Relaxed surfaces of HoBiRh (P-62m)

Miller indices refer to the conventional cell with roughly a = 7.6 Å, c = 3.9 Å. A slab's termination, or an adsorbate's site, needn't be the most stable one. Unless it was free, the lattice is the bulk crystal's, which may come from another functional.

A (0001) slab (9 Bi, 9 Ho and 9 Rh atoms), relaxed in r2SCAN with the first 9 atoms held:
27
Lattice="7.5872 0 0 -3.7936 6.5707 0 0 0 25.2152" pbc="T T F"
Bi 5.559 0 11.62
Bi 1.014 1.757 11.62
Rh 3.794 2.19 11.62
Rh 0 4.38 11.62
Bi -2.779 4.814 11.62
Rh 0 0 13.595
Ho 3.021 0 13.595
Ho -1.511 2.617 13.595
Ho 2.283 3.954 13.595
Bi 5.48 0 7.573
Bi 1.053 1.825 7.573
Bi -2.74 4.746 7.573
Rh 3.794 2.19 8.142
Rh 0 4.38 8.142
Rh 0 0 9.604
Ho 2.965 0 9.677
Ho -1.482 2.568 9.677
Ho 2.311 4.003 9.677
Bi 5.536 0 15.597
Bi 1.026 1.777 15.597
Bi -2.768 4.794 15.597
Rh 3.794 2.19 15.779
Rh 0 4.38 15.779
Ho 2.925 0 17.419
Ho -1.463 2.533 17.419
Ho 2.331 4.037 17.419
Rh 0 0 17.453

A (11-21) slab (12 Bi, 12 Ho and 12 Rh atoms), relaxed in r2SCAN with the first 18 atoms held:
36
Lattice="8.5539 0 0 -1.5408 8.414 0 0 0 24.9165" pbc="T T F"
Rh 6.101 0.478 10.406
Rh -0.629 6.087 10.406
Ho 6.328 3.505 10.685
Ho 2.308 6.856 10.685
Bi 3.636 1.618 11.138
Bi 0.937 3.868 11.138
Ho 0.484 0.581 11.217
Bi 5.46 6.551 11.679
Rh 3.648 4.377 11.774
Rh 7.925 2.667 13.142
Rh 1.195 8.276 13.142
Ho 5.673 0.631 13.421
Ho -0.402 5.694 13.421
Bi 5.46 3.807 13.874
Bi 2.761 6.056 13.874
Ho 2.308 2.769 13.953
Bi 0.271 0.325 14.415
Rh 5.472 6.565 14.51
Bi 7.677 1.68 8.108
Rh 6.293 4.054 8.129
Rh 2.854 6.92 8.129
Bi 0.27 7.854 8.108
Ho 4.548 1.235 8.204
Ho 0.396 4.696 8.204
Ho 5.714 6.856 8.597
Bi 3.629 4.353 8.705
Rh 1.655 1.985 9.181
Rh 4.469 1.979 15.705
Rh 1.142 4.753 15.705
Ho 7.493 2.7 16.09
Ho 1.306 7.857 16.09
Ho 4.021 4.824 16.506
Bi 7.264 5.852 16.808
Bi 4.448 8.2 16.808
Rh 0.299 0.358 17.008
Bi 2.045 2.453 17.264

A (10-10) slab (12 Bi, 12 Ho and 12 Rh atoms), relaxed in r2SCAN:
36
Lattice="3.9501 0 0 0 15.1744 0 0 0 28.4814" pbc="T T F"
Bi 1.975 9.763 7.371
Rh 0 7.955 7.973
Ho 0 12.095 8.15
Bi 1.975 6.378 9.091
Bi 1.975 14.356 9.302
Rh 1.975 11.368 9.879
Rh 1.975 3.809 10.157
Ho 0 9.005 10.236
Ho 0 1.572 10.327
Ho 0 5.293 11.548
Ho 0 12.953 11.598
Rh 1.975 7.484 11.983
Rh 1.975 15.128 12.076
Bi 1.975 10.316 12.475
Bi 1.975 2.688 12.556
Ho 0 0.666 14.241
Rh 0 3.776 14.241
Bi 1.975 5.785 14.241
Ho 0 8.307 14.241
Rh 0 11.316 14.241
Bi 1.975 13.327 14.241
Bi 1.975 2.688 15.926
Bi 1.975 10.316 16.006
Rh 1.975 15.128 16.406
Rh 1.975 7.484 16.499
Ho 0 5.293 16.933
Ho 0 12.953 16.884
Ho 0 1.572 18.154
Ho 0 9.005 18.246
Rh 1.975 3.809 18.325
Rh 1.975 11.368 18.603
Bi 1.975 14.356 19.18
Bi 1.975 6.378 19.39
Ho 0 12.095 20.331
Rh 0 7.955 20.508
Bi 1.975 9.763 21.11

A (21-31) slab (15 Bi, 15 Ho and 15 Rh atoms), relaxed in r2SCAN with the first 17 atoms held:
45
Lattice="8.5539 0 0 0.2833 10.9498 0 0 0 26.0545" pbc="T T F"
Ho 2.308 7.734 11.038
Ho 7.497 9.938 11.019
Ho 6.328 4.489 11.875
Bi 5.46 7.686 12.077
Bi 0.937 4.953 12.223
Rh 6.101 1.488 12.362
Rh 3.648 5.605 12.712
Bi 3.636 2.775 12.785
Ho 0.484 1.791 13.122
Rh 1.195 9.723 13.063
Ho 4.132 10.536 13.14
Ho 8.152 7.292 13.977
Bi 7.284 10.489 14.18
Bi 2.761 7.756 14.326
Rh 7.925 4.291 14.464
Rh 5.472 8.408 14.815
Bi 5.46 5.578 14.888
Bi 5.943 10.385 7.815
Ho 2.921 9.554 8.002
Bi 8.682 7.928 8.185
Rh 2.694 7.018 8.511
Rh 8.591 10.555 8.78
Ho 5.669 7.226 8.986
Ho 0.463 4.977 9.137
Rh 6.327 4.35 9.278
Bi 7.794 2.117 9.835
Bi 3.678 4.792 9.772
Ho 4.634 1.641 9.942
Rh 4.584 9.638 10.254
Bi 2.081 10.947 10.62
Rh 1.788 2.743 10.735
Rh 7.864 6.855 10.834
Rh 2.632 1.44 15.011
Ho 2.245 4.503 15.264
Ho 5.564 2.342 15.374
Ho 1.293 10.021 16.013
Rh 1.087 6.98 16.426
Bi 0.219 2.222 16.478
Bi 4.413 10.568 16.633
Rh 6.942 0.212 16.676
Rh 4.334 4.618 17.09
Ho 7.602 5.136 17.149
Ho 4.051 7.272 17.205
Bi 7.254 8.327 17.21
Bi 1.962 5.183 18.469

A (30-31) slab (36 Bi, 36 Ho and 36 Rh atoms), relaxed in r2SCAN:
108
Lattice="7.5872 0 0 0 27.1 0 0 0 26.8329" pbc="T T F"
Bi 1.052 24.366 7.879
Bi 4.773 10.909 8.004
Ho 3.152 26.772 8.078
Rh 0.025 26.884 8.062
Ho 2.338 8.908 8.32
Ho 6.129 22.477 8.325
Bi 5.613 1.761 8.354
Bi 1.704 15.262 8.564
Bi 0.952 6.004 8.736
Bi 4.724 19.581 8.847
Rh 7.499 10.573 8.889
Rh 3.671 24.237 8.891
Rh 3.646 6.572 9.049
Rh 7.413 20.206 9.123
Ho 6.072 8.245 9.25
Ho 2.244 21.754 9.312
Ho 3.055 3.517 9.725
Rh 0.037 3.346 9.772
Ho 2.314 12.271 9.813
Rh 3.763 16.854 9.83
Ho 6.76 17.037 9.767
Bi 4.852 14.353 9.899
Ho 6.205 25.815 9.956
Bi 1.083 0.925 10.199
Rh 3.863 0.731 10.448
Bi 5.631 5.207 10.393
Bi 1.809 18.749 10.436
Rh 3.814 9.678 10.492
Rh 0.045 23.186 10.483
Rh 0.038 14.415 10.603
Bi 1.056 9.472 11.04
Ho 6.021 11.635 10.991
Bi 4.844 23.036 11.056
Ho 2.198 25.14 11.107
Rh 0.018 6.878 11.483
Ho 2.999 6.882 11.541
Rh 3.798 20.451 11.549
Ho 6.793 20.429 11.644
Ho 6.081 2.194 11.777
Ho 2.348 15.679 11.808
Bi 1.028 4.344 12.121
Bi 4.783 17.904 12.163
Rh 3.785 13.099 12.332
Rh 3.84 4.138 12.398
Bi 5.566 8.605 12.449
Rh 0.004 17.659 12.365
Bi 1.763 22.158 12.521
Rh 0.009 26.745 12.462
Bi 0.988 12.903 12.732
Bi 4.782 26.51 12.784
Ho 6.044 15.08 12.957
Ho 2.272 1.564 13.115
Rh 7.537 10.346 13.409
Ho 3.059 10.351 13.399
Rh 3.743 23.932 13.424
Ho 6.853 23.926 13.434
Ho 6.066 5.614 13.718
Ho 2.251 19.197 13.876
Bi 0.988 7.767 14.049
Bi 4.782 21.374 14.101
Bi 5.557 12.12 14.312
Rh 0.046 3.039 14.434
Rh 3.802 7.532 14.371
Bi 1.772 25.673 14.384
Rh 3.797 16.618 14.468
Rh 7.579 21.179 14.501
Bi 4.822 2.834 14.712
Bi 0.989 16.374 14.67
Ho 6.141 18.598 15.025
Ho 2.287 4.984 15.056
Ho 3 13.849 15.189
Rh 3.811 0.3 15.35
Ho 6.793 0.295 15.292
Rh 0.005 13.826 15.284
Ho 5.991 9.137 15.726
Bi 1.05 11.241 15.777
Ho 2.227 22.642 15.842
Bi 4.85 24.805 15.793
Rh 3.832 19.863 16.23
Rh 0.02 24.599 16.341
Bi 1.837 1.971 16.44
Rh 0.069 6.447 16.385
Rh 3.839 11.091 16.35
Bi 5.603 15.528 16.397
Bi 4.876 6.252 16.634
Ho 2.412 8.463 16.877
Bi 1.058 19.924 16.934
Rh 7.557 17.423 17.003
Ho 6.108 22.006 17.02
Ho 6.848 3.66 17.108
Rh 3.83 3.832 17.061
Ho 2.967 17.24 17.066
Ho 6.037 12.523 17.521
Ho 2.279 26.033 17.583
Rh 3.619 14.072 17.71
Rh 7.439 0.606 17.783
Rh 7.465 10.041 17.942
Rh 3.705 23.705 17.944
Bi 0.931 14.697 17.986
Bi 4.745 1.173 18.097
Bi 5.497 19.015 18.269
Bi 1.82 5.416 18.479
Ho 2.335 11.801 18.508
Ho 6.132 25.369 18.513
Rh 3.818 7.393 18.771
Ho 6.946 7.506 18.755
Bi 0.98 23.368 18.829
Bi 4.845 9.911 18.953

A (10-10) slab (6 Bi, 6 Ho and 6 Rh atoms), relaxed in r2SCAN with the first 7 atoms held:
18
Lattice="3.9501 0 0 0 7.5872 0 0 0 26.7246" pbc="T T F"
Bi 1.975 2.779 10.727
Ho 0 0.772 12.484
Rh 0 3.794 12.484
Bi 1.975 5.822 12.484
Bi 1.975 2.779 14.241
Rh 1.975 0 14.674
Ho 0 5.304 15.101
Bi 1.975 6.694 7.458
Rh 1.975 3.997 8.387
Ho 0 1.488 8.572
Ho 0 5.36 9.761
Rh 1.975 0.052 10.233
Ho 0 1.509 16.485
Rh 1.975 3.761 16.927
Bi 1.975 6.568 17.315
Rh 0 0.16 18.718
Ho 0 4.463 18.716
Bi 1.975 2.03 19.38

A (20-21) slab (15 Bi, 15 Ho and 15 Rh atoms), relaxed in r2SCAN with the first 15 atoms held:
45
Lattice="7.5872 0 0 3.7936 10.2755 0 0 0 27.2206" pbc="T T F"
Bi 8.602 3.432 11.547
Ho 3.021 6.074 11.459
Rh 7.587 6.074 11.459
Rh 3.794 3.155 11.88
Ho 2.283 0.509 11.973
Bi 5.559 7.592 12.722
Ho 6.076 4.401 13.471
Rh 7.587 1.754 13.564
Bi 4.808 1.477 13.897
Rh 7.587 9.111 13.985
Ho 10.609 9.111 13.985
Bi 8.602 6.469 14.072
Rh 3.794 6.192 14.406
Ho 2.283 3.545 14.499
Bi 1.765 0.354 15.248
Bi 5.451 1.501 7.626
Bi 8.546 5.774 8.618
Ho 9.964 8.745 8.624
Bi 1.152 0.351 8.755
Rh 3.668 6.208 8.979
Rh 7.535 2.786 9.107
Ho 3.012 3.043 9.111
Ho 6.028 7.789 9.518
Rh 3.87 0.226 9.551
Bi 5.636 4.582 10.067
Ho 6.168 1.332 10.907
Rh 3.826 8.995 10.984
Bi 8.599 8.691 11.416
Ho 6.042 7.43 16.064
Rh 7.603 4.786 16.176
Bi 4.8 4.482 16.345
Rh 3.797 1.904 16.538
Ho 6.828 1.906 16.48
Bi 8.627 9.532 16.516
Rh 3.822 9.232 17.04
Ho 9.954 6.605 17.09
Bi 1.815 3.4 17.98
Rh 7.508 7.844 18.346
Ho 2.255 0.142 18.456
Ho 6.733 4.944 18.805
Rh 3.94 5.047 18.803
Rh 7.465 1.662 18.977
Bi 4.856 7.565 19.333
Ho 9.908 9.514 19.287
Bi 4.764 2.195 19.36

A (20-21) slab (30 Bi, 30 Ho and 30 Rh atoms), relaxed in r2SCAN with the first 28 atoms held:
90
Lattice="10.9535 0 0 -5.2555 14.2353 0 0 0 27.9694" pbc="T T F"
Rh 1.646 4.651 11.88
Rh -0.982 11.769 11.88
Ho -1.36 5.152 11.973
Ho -3.988 12.27 11.973
Bi 6.42 4.533 12.722
Bi 3.792 11.65 12.722
Ho 3.605 2.941 13.471
Ho 0.977 10.059 13.471
Rh 1.646 0.608 13.564
Rh -0.982 7.725 13.564
Bi 0.423 3.119 13.897
Bi -2.205 10.237 13.897
Ho 9.593 0.321 13.985
Rh 8.547 3.155 13.985
Ho 6.966 7.439 13.985
Rh 5.919 10.273 13.985
Bi 6.42 1.289 14.072
Bi 3.792 8.407 14.072
Rh 4.495 5.703 14.406
Rh 1.867 12.821 14.406
Ho 1.489 6.204 14.499
Ho -1.139 13.322 14.499
Bi -1.685 5.584 15.248
Bi -4.312 12.702 15.248
Ho 6.454 3.993 15.996
Ho 3.826 11.111 15.996
Rh 4.495 1.659 16.09
Rh 1.867 8.777 16.09
Bi -1.969 9.705 7.608
Bi 5.728 1.104 8.6
Ho 6.457 7.95 8.605
Bi 3.179 8.212 8.633
Ho 8.97 0.817 8.714
Bi -1.875 6.137 8.652
Bi -4.506 13.389 8.792
Rh 4.522 5.828 9.013
Rh 1.884 12.982 9.007
Rh -0.087 8.146 9.132
Ho -1.35 12.444 9.106
Rh 2.849 0.865 9.161
Ho 1.229 5.456 9.203
Ho 6.759 4.16 9.522
Ho 4.185 11.282 9.53
Rh -3.753 10.727 9.556
Rh -1.176 3.635 9.685
Bi 3.559 3.449 10.01
Bi 1.01 10.538 10.05
Ho 0.772 1.828 10.882
Rh 7.128 6.637 10.947
Ho -1.888 8.906 10.901
Rh 4.507 13.779 10.986
Rh 5.641 2.094 11.447
Bi 5.875 9.174 11.414
Bi 8.49 2.029 11.462
Ho 4.1 6.388 11.503
Rh 3.064 9.213 11.454
Ho 1.454 13.493 11.498
Bi 3.593 0.236 11.62
Bi 0.946 7.398 11.581
Bi 0.618 11.268 16.344
Bi 3.255 4.199 16.393
Ho 1.522 1.386 16.451
Bi 9.307 2.319 16.504
Rh 0.459 4.205 16.52
Ho -1.129 8.502 16.492
Rh -2.142 11.353 16.529
Bi 6.682 9.48 16.556
Rh 7.369 6.723 17.031
Rh 4.706 13.853 16.986
Ho 6.967 0.07 17.089
Ho 4.425 7.201 17.061
Bi 1.177 6.55 17.905
Bi -1.47 13.745 17.979
Rh 7.304 2.73 18.299
Ho -1.692 5.065 18.448
Rh 4.654 9.794 18.397
Ho -4.392 12.177 18.442
Ho 4.357 2.534 18.76
Rh 3.554 5.442 18.848
Rh 0.733 12.203 18.802
Ho 1.659 9.516 18.875
Rh 1.443 0.687 18.95
Rh -1.023 7.83 18.97
Bi 3.444 12.283 19.156
Ho 9.691 1.086 19.271
Bi 1.09 3.399 19.316
Bi 6.224 5.102 19.33
Ho 7.042 8.181 19.357
Bi -1.617 10.513 19.398
Bi 3.97 7.865 20.346

A (10-11) slab (12 Bi, 12 Ho and 12 Rh atoms), relaxed in r2SCAN with the first 14 atoms held:
36
Lattice="7.5872 0 0 3.7936 7.6666 0 0 0 28.5372" pbc="T T F"
Bi 1.014 1.547 11.961
Rh 3.794 1.176 12.184
Ho 3.021 4.07 12.748
Rh 7.587 4.07 12.748
Rh 3.794 6.965 13.312
Bi 8.602 6.594 13.536
Ho 6.076 1.828 14.096
Bi 5.559 5.088 14.441
Ho 2.283 0.682 14.785
Bi 8.602 3.582 15.346
Rh 3.794 3.211 15.569
Ho 3.021 6.106 16.134
Rh 7.587 6.106 16.134
Rh 7.587 1.334 16.698
Bi 5.408 1.123 7.613
Ho 5.901 4.272 8.338
Bi 4.742 7.182 8.378
Rh 7.51 6.988 9.049
Rh 7.475 1.878 9.419
Ho 2.948 1.928 9.501
Bi 8.667 4.559 9.922
Rh 3.885 4.97 10.065
Ho 9.876 7.441 10.635
Bi 5.579 3.027 11.123
Ho 6.083 6.339 11.358
Bi 4.78 0.943 16.889
Ho 6.045 3.82 17.45
Bi 5.549 7.159 17.798
Ho 2.291 2.704 18.242
Rh 3.945 5.168 18.843
Bi 8.786 5.585 18.939
Ho 6.732 0.61 19.335
Rh 3.772 0.49 19.416
Rh 7.301 3.351 19.709
Bi 4.647 2.833 20.53
Ho 6.067 5.676 20.454

A (21-30) slab (15 Bi, 15 Ho and 15 Rh atoms), relaxed in r2SCAN with the first 18 atoms held:
45
Lattice="3.9501 0 0 0 20.0739 0 0 0 28.0851" pbc="T T F"
Bi 1.975 1.05 11.8
Ho 0 3.718 11.814
Ho 0 7.74 11.792
Bi 1.975 16.255 11.973
Rh 1.975 10.037 12.137
Bi 1.975 12.805 12.637
Ho 0 18.653 12.803
Rh 1.975 5.735 12.965
Rh 0 1.434 13.792
Bi 1.975 8.22 14.284
Ho 0 10.887 14.298
Ho 0 14.909 14.276
Bi 1.975 3.351 14.456
Rh 1.975 17.206 14.62
Bi 1.975 19.974 15.12
Ho 0 5.748 15.287
Rh 1.975 12.905 15.448
Rh 0 8.603 16.276
Bi 1.975 18.814 7.658
Ho 0 0.698 9.318
Rh 0 7.425 9.295
Bi 1.975 9.282 9.318
Bi 1.975 14.007 9.271
Ho 0 16.809 9.401
Rh 1.975 2.896 9.947
Bi 1.975 5.621 9.917
Ho 0 11.484 10.443
Rh 1.975 18.634 10.517
Rh 0 14.365 11.359
Ho 0 2.086 16.825
Bi 1.975 15.339 16.814
Ho 0 18.024 16.823
Bi 1.975 10.521 16.855
Rh 1.975 4.35 17.135
Bi 1.975 7.089 17.505
Ho 0 12.93 17.834
Rh 1.975 20.013 17.931
Rh 0 16.039 18.533
Ho 0 5.203 19.184
Ho 0 9.193 19.271
Bi 1.975 2.598 19.448
Rh 1.975 11.319 19.356
Bi 1.975 17.62 19.744
Ho 0 0.059 19.786
Rh 1.975 7.279 20.121

A (30-31) slab (18 Bi, 18 Ho and 18 Rh atoms), relaxed in r2SCAN with the first 21 atoms held:
54
Lattice="7.5872 0 0 3.7936 13.55 0 0 0 26.46" pbc="T T F"
Ho 6.076 11.633 11.128
Ho 3.021 6.909 11.501
Rh 7.587 6.909 11.501
Ho 6.076 2.186 11.874
Bi 8.602 4.33 12.08
Rh 3.794 4.12 12.459
Bi 5.559 8.636 12.459
Rh 3.794 13.153 12.459
Bi 8.602 12.943 12.838
Ho 2.283 1.537 13.044
Ho 3.021 10.364 13.416
Rh 7.587 10.364 13.416
Ho 6.076 5.64 13.789
Bi 8.602 7.784 13.995
Rh 7.587 3.058 14.374
Rh 3.794 7.574 14.374
Bi 5.559 12.091 14.374
Bi 4.808 2.847 14.753
Ho 2.283 4.992 14.959
Rh 3.794 0.268 15.332
Ho 6.815 0.268 15.332
Bi 4.837 10.845 7.861
Rh 3.767 13.345 8.028
Ho 6.932 13.242 8.068
Ho 9.924 8.936 8.286
Bi 5.566 1.768 8.372
Bi 8.533 6.018 8.766
Rh 7.459 10.701 8.865
Rh 3.652 6.608 9.021
Ho 6.037 8.213 9.259
Ho 3.051 3.475 9.749
Rh 7.568 3.313 9.791
Ho 9.977 12.273 9.944
Bi 1.045 0.897 10.175
Bi 5.612 5.203 10.416
Rh 3.832 9.668 10.44
Rh 3.827 0.701 10.494
Bi 8.64 9.489 11.01
Ho 6.024 9.061 15.794
Bi 8.642 11.245 15.803
Rh 7.63 6.334 16.166
Rh 3.808 11.05 16.342
Bi 1.807 1.969 16.414
Bi 4.834 6.349 16.843
Ho 9.906 8.438 16.918
Rh 3.749 3.859 17.047
Ho 6.798 3.69 17.076
Ho 6.069 12.461 17.572
Rh 7.417 0.584 17.805
Rh 7.483 10.132 17.922
Bi 4.715 1.177 18.058
Bi 1.703 5.504 18.227
Ho 9.929 11.79 18.524
Bi 4.769 9.753 18.783
